Relaxed surfaces of Si5MgZn4Co10 (P4/m)

Miller indices refer to the conventional cell with roughly a = 6.2 Å, c = 5.9 Å. A slab's termination, or an adsorbate's site, needn't be the most stable one. Unless it was free, the lattice is the bulk crystal's, which may come from another functional.

A (001) slab (40 Co, 4 Mg, 20 Si and 16 Zn atoms), relaxed in r2SCAN with the first 50 atoms held:
80
Lattice="8.6165 0 0 0 8.6165 0 0 0 24.5719" pbc="T T F"
Co 4.308 0 5.913
Co 6.905 0.857 5.921
Co 0.857 1.711 5.921
Co 3.451 2.597 5.921
Co 6.019 3.451 5.921
Co 0 4.308 5.913
Co 2.597 5.166 5.921
Co 5.166 6.019 5.921
Co 7.759 6.905 5.921
Co 1.711 7.759 5.921
Si 0 0 7.233
Si 2.585 0.858 7.182
Si 5.166 1.724 7.182
Si 7.759 2.585 7.182
Si 1.724 3.451 7.182
Si 4.308 4.308 7.233
Si 6.893 5.166 7.182
Si 0.858 6.032 7.182
Si 3.451 6.893 7.182
Si 6.032 7.759 7.182
Co 4.308 0 8.561
Co 6.873 0.872 8.553
Co 0.872 1.743 8.553
Co 3.436 2.565 8.553
Co 6.051 3.436 8.553
Co 0 4.308 8.561
Co 2.565 5.181 8.553
Co 5.181 6.051 8.553
Co 7.744 6.873 8.553
Co 1.743 7.744 8.553
Mg 0 0 10.211
Zn 2.594 0.864 10.211
Zn 5.173 1.714 10.211
Zn 7.752 2.594 10.211
Zn 1.714 3.444 10.211
Mg 4.308 4.308 10.211
Zn 6.902 5.173 10.211
Zn 0.864 6.022 10.211
Zn 3.444 6.902 10.211
Zn 6.022 7.752 10.211
Co 4.308 0 11.861
Co 6.873 0.872 11.869
Co 0.872 1.743 11.869
Co 3.436 2.565 11.869
Co 6.051 3.436 11.869
Co 0 4.308 11.861
Co 2.565 5.181 11.869
Co 5.181 6.051 11.869
Co 7.744 6.873 11.869
Co 1.743 7.744 11.869
Si 0 0 13.161
Si 2.576 0.86 13.173
Si 5.168 1.732 13.173
Si 7.757 2.576 13.173
Si 1.732 3.449 13.173
Si 4.308 4.308 13.161
Si 6.885 5.168 13.173
Si 0.86 6.04 13.173
Si 3.449 6.885 13.173
Si 6.04 7.757 13.173
Co 4.308 0 14.48
Co 6.898 0.85 14.516
Co 0.85 1.718 14.516
Co 3.458 2.59 14.516
Co 6.027 3.458 14.516
Co 0 4.308 14.48
Co 2.59 5.159 14.516
Co 5.159 6.027 14.516
Co 7.766 6.898 14.516
Co 1.718 7.766 14.516
Zn 2.649 0.906 16.086
Zn 5.214 1.659 16.086
Zn 7.711 2.649 16.086
Zn 1.659 3.403 16.086
Zn 6.957 5.214 16.086
Zn 0.906 5.968 16.086
Zn 3.403 6.957 16.086
Zn 5.968 7.711 16.086
Mg 0 0 16.324
Mg 4.308 4.308 16.324

A (001) slab (40 Co, 4 Mg, 20 Si and 16 Zn atoms), relaxed in r2SCAN with the first 50 atoms held:
80
Lattice="8.6165 0 0 0 8.6165 0 0 0 24.5719" pbc="T T F"
Mg 0 0 5.74
Mg 4.308 4.308 5.74
Zn 2.649 0.905 5.972
Zn 5.213 1.659 5.972
Zn 7.711 2.649 5.972
Zn 1.659 3.403 5.972
Zn 6.957 5.213 5.972
Zn 0.905 5.967 5.972
Zn 3.403 6.957 5.972
Zn 5.967 7.711 5.972
Co 6.897 0.855 7.545
Co 0.855 1.72 7.545
Co 3.453 2.588 7.545
Co 6.028 3.453 7.545
Co 2.588 5.163 7.545
Co 5.163 6.028 7.545
Co 7.762 6.897 7.545
Co 1.72 7.762 7.545
Co 4.308 0 7.578
Co 0 4.308 7.578
Si 0 0 8.885
Si 2.577 0.848 8.885
Si 5.157 1.731 8.885
Si 7.768 2.577 8.885
Si 1.731 3.46 8.885
Si 4.308 4.308 8.885
Si 6.886 5.157 8.885
Si 0.848 6.039 8.885
Si 3.46 6.886 8.885
Si 6.039 7.768 8.885
Co 4.308 0 10.211
Co 6.873 0.872 10.203
Co 0.872 1.743 10.203
Co 3.436 2.565 10.203
Co 6.051 3.436 10.203
Co 0 4.308 10.211
Co 2.565 5.181 10.203
Co 5.181 6.051 10.203
Co 7.744 6.873 10.203
Co 1.743 7.744 10.203
Mg 0 0 11.861
Zn 2.594 0.864 11.861
Zn 5.173 1.714 11.861
Zn 7.752 2.594 11.861
Zn 1.714 3.444 11.861
Mg 4.308 4.308 11.861
Zn 6.902 5.173 11.861
Zn 0.864 6.022 11.861
Zn 3.444 6.902 11.861
Zn 6.022 7.752 11.861
Co 4.308 0 13.499
Co 6.865 0.875 13.5
Co 0.875 1.751 13.5
Co 3.433 2.557 13.5
Co 6.059 3.433 13.5
Co 0 4.308 13.499
Co 2.557 5.184 13.5
Co 5.184 6.059 13.5
Co 7.741 6.865 13.5
Co 1.751 7.741 13.5
Si 0 0 14.816
Si 4.308 4.308 14.816
Si 2.585 0.857 14.877
Si 5.165 1.724 14.877
Si 7.76 2.585 14.877
Si 1.724 3.452 14.877
Si 6.893 5.165 14.877
Si 0.857 6.032 14.877
Si 3.452 6.893 14.877
Si 6.032 7.76 14.877
Co 4.308 0 16.149
Co 6.907 0.857 16.135
Co 0.857 1.709 16.135
Co 3.451 2.599 16.135
Co 6.017 3.451 16.135
Co 0 4.308 16.149
Co 2.599 5.165 16.135
Co 5.165 6.017 16.135
Co 7.76 6.907 16.135
Co 1.709 7.76 16.135

A (001) slab with H added as an adsorbate (40 Co, 1 H, 4 Mg, 20 Si and 16 Zn atoms), relaxed in r2SCAN with the first 50 atoms held:
81
Lattice="8.6165 0 0 0 8.6165 0 0 0 24.5719" pbc="T T F"
Mg 0 0 5.74
Mg 4.308 4.308 5.74
Zn 2.649 0.905 5.972
Zn 5.213 1.659 5.972
Zn 7.711 2.649 5.972
Zn 1.659 3.403 5.972
Zn 6.957 5.213 5.972
Zn 0.905 5.967 5.972
Zn 3.403 6.957 5.972
Zn 5.967 7.711 5.972
Co 6.897 0.855 7.545
Co 0.855 1.72 7.545
Co 3.453 2.588 7.545
Co 6.028 3.453 7.545
Co 2.588 5.163 7.545
Co 5.163 6.028 7.545
Co 7.762 6.897 7.545
Co 1.72 7.762 7.545
Co 4.308 0 7.578
Co 0 4.308 7.578
Si 0 0 8.885
Si 2.577 0.848 8.885
Si 5.157 1.731 8.885
Si 7.768 2.577 8.885
Si 1.731 3.46 8.885
Si 4.308 4.308 8.885
Si 6.886 5.157 8.885
Si 0.848 6.039 8.885
Si 3.46 6.886 8.885
Si 6.039 7.768 8.885
Co 4.308 0 10.211
Co 6.873 0.872 10.203
Co 0.872 1.743 10.203
Co 3.436 2.565 10.203
Co 6.051 3.436 10.203
Co 0 4.308 10.211
Co 2.565 5.181 10.203
Co 5.181 6.051 10.203
Co 7.744 6.873 10.203
Co 1.743 7.744 10.203
Mg 0 0 11.861
Zn 2.594 0.864 11.861
Zn 5.173 1.714 11.861
Zn 7.752 2.594 11.861
Zn 1.714 3.444 11.861
Mg 4.308 4.308 11.861
Zn 6.902 5.173 11.861
Zn 0.864 6.022 11.861
Zn 3.444 6.902 11.861
Zn 6.022 7.752 11.861
Co 6.876 0.873 13.498
Co 0.88 1.753 13.503
Co 3.441 2.562 13.535
Co 6.05 3.431 13.535
Co 8.613 4.305 13.502
Co 2.546 5.184 13.497
Co 5.185 6.065 13.494
Co 7.741 6.864 13.501
Co 1.752 7.741 13.5
Co 4.308 8.611 13.492
Si 4.295 4.338 14.801
Si 0.009 8.615 14.82
Si 2.594 0.853 14.888
Si 5.178 1.695 14.862
Si 7.761 2.579 14.89
Si 1.725 3.455 14.894
Si 6.883 5.167 14.89
Si 0.849 6.031 14.882
Si 3.446 6.894 14.873
Si 6.039 7.758 14.873
Co 6.922 0.849 16.134
Co 0.877 1.711 16.132
Co 8.597 4.304 16.145
Co 2.587 5.173 16.133
Co 5.156 6.028 16.129
Co 7.759 6.909 16.138
Co 1.71 7.757 16.138
Co 4.318 8.606 16.143
Co 3.491 2.61 16.176
Co 5.982 3.44 16.177
H 4.728 3.045 17.163

A (001) slab with H added as an adsorbate (40 Co, 1 H, 4 Mg, 20 Si and 16 Zn atoms, net moment 1.5 μB), relaxed in r2SCAN with the first 50 atoms held:
81
Lattice="8.6165 0 0 0 8.6165 0 0 0 24.5719" pbc="T T F"
Mg 0 0 5.74
Mg 4.308 4.308 5.74
Zn 2.649 0.905 5.972
Zn 5.213 1.659 5.972
Zn 7.711 2.649 5.972
Zn 1.659 3.403 5.972
Zn 6.957 5.213 5.972
Zn 0.905 5.967 5.972
Zn 3.403 6.957 5.972
Zn 5.967 7.711 5.972
Co 6.897 0.855 7.545
Co 0.855 1.72 7.545
Co 3.453 2.588 7.545
Co 6.028 3.453 7.545
Co 2.588 5.163 7.545
Co 5.163 6.028 7.545
Co 7.762 6.897 7.545
Co 1.72 7.762 7.545
Co 4.308 0 7.578
Co 0 4.308 7.578
Si 0 0 8.885
Si 2.577 0.848 8.885
Si 5.157 1.731 8.885
Si 7.768 2.577 8.885
Si 1.731 3.46 8.885
Si 4.308 4.308 8.885
Si 6.886 5.157 8.885
Si 0.848 6.039 8.885
Si 3.46 6.886 8.885
Si 6.039 7.768 8.885
Co 4.308 0 10.211
Co 6.873 0.872 10.203
Co 0.872 1.743 10.203
Co 3.436 2.565 10.203
Co 6.051 3.436 10.203
Co 0 4.308 10.211
Co 2.565 5.181 10.203
Co 5.181 6.051 10.203
Co 7.744 6.873 10.203
Co 1.743 7.744 10.203
Mg 0 0 11.861
Zn 2.594 0.864 11.861
Zn 5.173 1.714 11.861
Zn 7.752 2.594 11.861
Zn 1.714 3.444 11.861
Mg 4.308 4.308 11.861
Zn 6.902 5.173 11.861
Zn 0.864 6.022 11.861
Zn 3.444 6.902 11.861
Zn 6.022 7.752 11.861
Co 4.308 0 13.504
Co 6.864 0.872 13.499
Co 0.877 1.741 13.497
Co 3.437 2.555 13.499
Co 6.049 3.432 13.497
Co 0 4.308 13.485
Co 2.567 5.185 13.497
Co 5.18 6.061 13.499
Co 7.74 6.876 13.497
Co 1.753 7.745 13.499
Si 0 0 14.836
Si 4.308 4.308 14.836
Si 2.579 0.86 14.888
Si 5.168 1.73 14.888
Si 7.757 2.581 14.856
Si 1.727 3.449 14.856
Si 6.889 5.168 14.856
Si 0.859 6.035 14.856
Si 3.448 6.887 14.888
Si 6.038 7.756 14.888
Co 6.906 0.862 16.137
Co 0.845 1.733 16.134
Co 3.446 2.598 16.137
Co 6.041 3.463 16.134
Co 0 4.308 16.059
Co 2.576 5.154 16.134
Co 5.17 6.019 16.137
Co 7.771 6.884 16.134
Co 1.711 7.754 16.137
Co 4.308 0 16.152
H 0 4.308 17.556

A (001) slab with H added as an adsorbate (40 Co, 1 H, 4 Mg, 20 Si and 16 Zn atoms), relaxed in r2SCAN with the first 50 atoms held:
81
Lattice="8.6165 0 0 0 8.6165 0 0 0 24.5719" pbc="T T F"
Co 4.308 0 5.913
Co 6.905 0.857 5.921
Co 0.857 1.711 5.921
Co 3.451 2.597 5.921
Co 6.019 3.451 5.921
Co 0 4.308 5.913
Co 2.597 5.166 5.921
Co 5.166 6.019 5.921
Co 7.759 6.905 5.921
Co 1.711 7.759 5.921
Si 0 0 7.233
Si 2.585 0.858 7.182
Si 5.166 1.724 7.182
Si 7.759 2.585 7.182
Si 1.724 3.451 7.182
Si 4.308 4.308 7.233
Si 6.893 5.166 7.182
Si 0.858 6.032 7.182
Si 3.451 6.893 7.182
Si 6.032 7.759 7.182
Co 4.308 0 8.561
Co 6.873 0.872 8.553
Co 0.872 1.743 8.553
Co 3.436 2.565 8.553
Co 6.051 3.436 8.553
Co 0 4.308 8.561
Co 2.565 5.181 8.553
Co 5.181 6.051 8.553
Co 7.744 6.873 8.553
Co 1.743 7.744 8.553
Mg 0 0 10.211
Zn 2.594 0.864 10.211
Zn 5.173 1.714 10.211
Zn 7.752 2.594 10.211
Zn 1.714 3.444 10.211
Mg 4.308 4.308 10.211
Zn 6.902 5.173 10.211
Zn 0.864 6.022 10.211
Zn 3.444 6.902 10.211
Zn 6.022 7.752 10.211
Co 4.308 0 11.861
Co 6.873 0.872 11.869
Co 0.872 1.743 11.869
Co 3.436 2.565 11.869
Co 6.051 3.436 11.869
Co 0 4.308 11.861
Co 2.565 5.181 11.869
Co 5.181 6.051 11.869
Co 7.744 6.873 11.869
Co 1.743 7.744 11.869
Si 0.005 0.012 13.167
Si 2.574 0.864 13.166
Si 5.165 1.736 13.166
Si 7.756 2.581 13.181
Si 1.736 3.451 13.174
Si 4.303 4.305 13.155
Si 6.893 5.161 13.184
Si 0.858 6.036 13.166
Si 3.449 6.877 13.165
Si 6.04 7.749 13.17
Co 6.897 0.851 14.517
Co 0.864 1.75 14.537
Co 3.453 2.588 14.479
Co 6.011 3.461 14.533
Co 0.023 4.299 14.507
Co 2.586 5.16 14.476
Co 5.153 6.006 14.532
Co 7.763 6.9 14.521
Co 1.717 7.77 14.509
Co 4.312 8.607 14.475
Zn 2.652 0.902 16.033
Zn 5.197 1.673 16.04
Zn 0.91 5.974 16.038
Zn 3.404 6.936 16.039
Zn 7.718 2.649 16.075
Zn 6.936 5.196 16.074
Zn 5.97 7.712 16.062
Mg 0.01 0.014 16.29
Zn 1.676 3.399 16.262
Mg 4.165 4.261 16.412
H 2.568 3.737 17.631
